Relaxed point defects in KCuHfSe3 (P21/m)

Each is one defect in a periodic cell, named by the atoms that it adds and removes. Nearby atoms may have rearranged, and its site needn't be the most stable one. Unless it was free, the lattice is the bulk crystal's, which may come from another functional.

One Cu vacancy (Cu7Hf8K8Se24, charge -1), loosely relaxed in r2SCAN:
47
Lattice="-7.0397 0 -9.308 8.7486 -7.7209 0.4148 -8.7486 -7.7209 -0.4148" pbc="T T T"
Se -13.009 -8.696 -8.404
Se -7.907 -12.547 -8.046
Se -4.245 -12.545 -7.972
Se -7.909 -8.686 -8.022
Se -4.258 -8.684 -7.992
Se -7.908 -4.829 -8.016
Se -4.258 -4.829 -7.992
Hf -6.022 -6.759 -7.689
Hf -6.023 -2.901 -7.687
Hf -6.028 -14.465 -7.641
Hf -6.029 -10.633 -7.641
Se 0.843 -8.694 -7.605
K -10.524 -10.637 -7.277
K -10.557 -6.758 -7.258
K -1.774 -6.739 -6.863
K -1.808 -10.62 -6.846
Cu -7.433 -8.71 -5.614
Cu -7.468 -4.83 -5.617
Cu 1.305 -8.676 -5.19
Se -6.074 -10.662 -5.126
Se -6.022 -6.756 -5.119
Se -6.023 -2.904 -5.116
Se 2.673 -6.719 -4.709
Se -9.771 -8.7 -4.611
Se -1.022 -12.552 -4.165
Se -1.025 -8.68 -4.192
Se -1.036 -4.826 -4.201
Cu -8.341 -10.659 -4.133
Cu -8.345 -6.765 -4.105
Cu 0.403 -10.618 -3.69
Cu 0.407 -6.719 -3.722
K -5.227 -8.713 -2.499
K -5.229 -4.83 -2.431
K 3.522 -8.666 -2.087
K 3.503 -4.829 -2.081
Se -7.865 -6.782 -1.711
Hf -1.033 -4.826 -1.693
Hf -1.018 -8.678 -1.63
Hf -1.017 -0.977 -1.632
Hf -0.998 -12.549 -1.542
Se -2.778 -10.621 -1.317
Se 0.885 -10.597 -1.294
Se -2.791 -6.767 -1.315
Se 0.858 -6.747 -1.301
Se -2.791 -2.888 -1.319
Se 0.858 -2.909 -1.299
Se 5.972 -6.759 -0.907

One interstitial Cu atom (Cu9Hf8K8Se24, charge +1), loosely relaxed in r2SCAN:
49
Lattice="-7.0397 0 -9.308 8.7486 -7.7209 0.4148 -8.7486 -7.7209 -0.4148" pbc="T T T"
Cu -8.132 -10.618 -9.149
Se -13.056 -8.687 -8.403
Se -4.299 -12.528 -7.979
Se -4.305 -8.702 -7.98
Se -7.929 -4.846 -8.013
Se -4.302 -4.831 -7.986
Se -7.978 -12.586 -7.865
Se -7.974 -8.649 -7.866
Hf -6.032 -14.486 -7.658
Hf -6.035 -6.744 -7.658
Hf -6.074 -2.9 -7.693
Se 0.822 -8.669 -7.601
Hf -5.965 -10.62 -7.493
K -10.631 -6.765 -7.289
K -1.821 -10.619 -6.913
K -1.883 -6.746 -6.871
K -2.056 -2.897 -6.593
Cu -7.428 -4.835 -5.629
Cu -7.398 -8.715 -5.517
Cu 1.321 -8.678 -5.215
Se -5.999 -6.743 -5.093
Cu 1.346 -4.801 -5.102
Se -6.038 -2.896 -5.115
Se -5.96 -10.618 -4.977
Se 2.749 -6.769 -4.676
Se -9.745 -8.682 -4.566
Se -1.032 -12.579 -4.312
Se -1.032 -8.656 -4.313
Cu -8.316 -6.747 -4.116
Se -0.997 -4.834 -4.149
Cu 0.354 -10.617 -3.776
Cu 0.434 -6.769 -3.698
Cu 0.404 -2.897 -3.645
K -5.272 -8.641 -2.394
K -5.225 -4.82 -2.431
K 3.524 -8.698 -2.018
K 3.476 -4.869 -1.98
Hf -1.037 -12.627 -1.801
Hf -1.039 -8.606 -1.801
Se -7.908 -6.726 -1.698
Hf -1.023 -4.811 -1.592
Hf -1.021 -0.981 -1.595
Se -2.813 -10.619 -1.439
Se 0.832 -10.617 -1.38
Se -2.782 -6.757 -1.326
Se 0.842 -6.789 -1.28
Se -2.786 -2.895 -1.318
Se 0.865 -2.896 -1.253
Se 5.964 -6.758 -0.911

Hf in place of one Se atom (Cu8Hf9K8Se23, charge +5, atomic moments summing to 0.6 μB), loosely relaxed in r2SCAN:
48
Lattice="-7.0397 0 -9.308 8.7486 -7.7209 0.4148 -8.7486 -7.7209 -0.4148" pbc="T T T"
Se -12.762 -8.624 -8.45
Hf -6.177 -14.75 -8.122
Se -8.031 -8.405 -8.067
Se -4.123 -4.769 -8.06
Se -7.893 -4.676 -8.069
Se -7.522 -12.549 -8.042
Hf -5.938 -2.946 -8.048
Hf -6.253 -10.143 -7.803
Se -4.275 -8.596 -7.8
Hf -5.984 -6.509 -7.735
Se 0.802 -8.778 -7.586
K -10.267 -10.799 -7.528
K -10.482 -6.368 -7.484
K -1.777 -6.716 -6.799
K -1.91 -10.496 -6.693
Cu -7.634 -8.607 -5.662
Cu -7.461 -4.735 -5.679
Hf -4.12 -0.921 -5.512
Se -6.207 -10.513 -5.223
Se -6.219 -6.686 -5.158
Cu 1.183 -4.71 -5.166
Se -5.795 -2.787 -5.196
Cu 1.557 -8.501 -5.038
Se 3.103 -6.619 -4.958
Se -10.331 -8.617 -4.758
Se -0.905 -12.401 -4.171
Cu -8.569 -10.455 -4.231
Se -0.74 -8.625 -4.213
Cu -8.582 -6.801 -4.237
Se -1.048 -4.775 -4.229
Cu 0.397 -6.609 -3.663
Cu 0.589 -10.536 -3.624
K -4.979 -8.649 -2.797
K -5.035 -4.83 -2.701
K -5.125 -12.419 -2.53
Se -7.796 -6.839 -1.839
Hf -0.949 -12.48 -1.585
Hf -0.896 -8.6 -1.615
K 3.497 -8.574 -1.561
Hf -0.968 -4.776 -1.637
Hf -1.185 -0.955 -1.606
Se -2.644 -10.539 -1.396
Se -2.699 -6.72 -1.397
Se 0.899 -2.752 -1.441
Se 0.959 -6.629 -1.309
Se 1.025 -10.61 -1.211
Se -2.809 -2.887 -1.241
Se 6.02 -6.644 -0.813
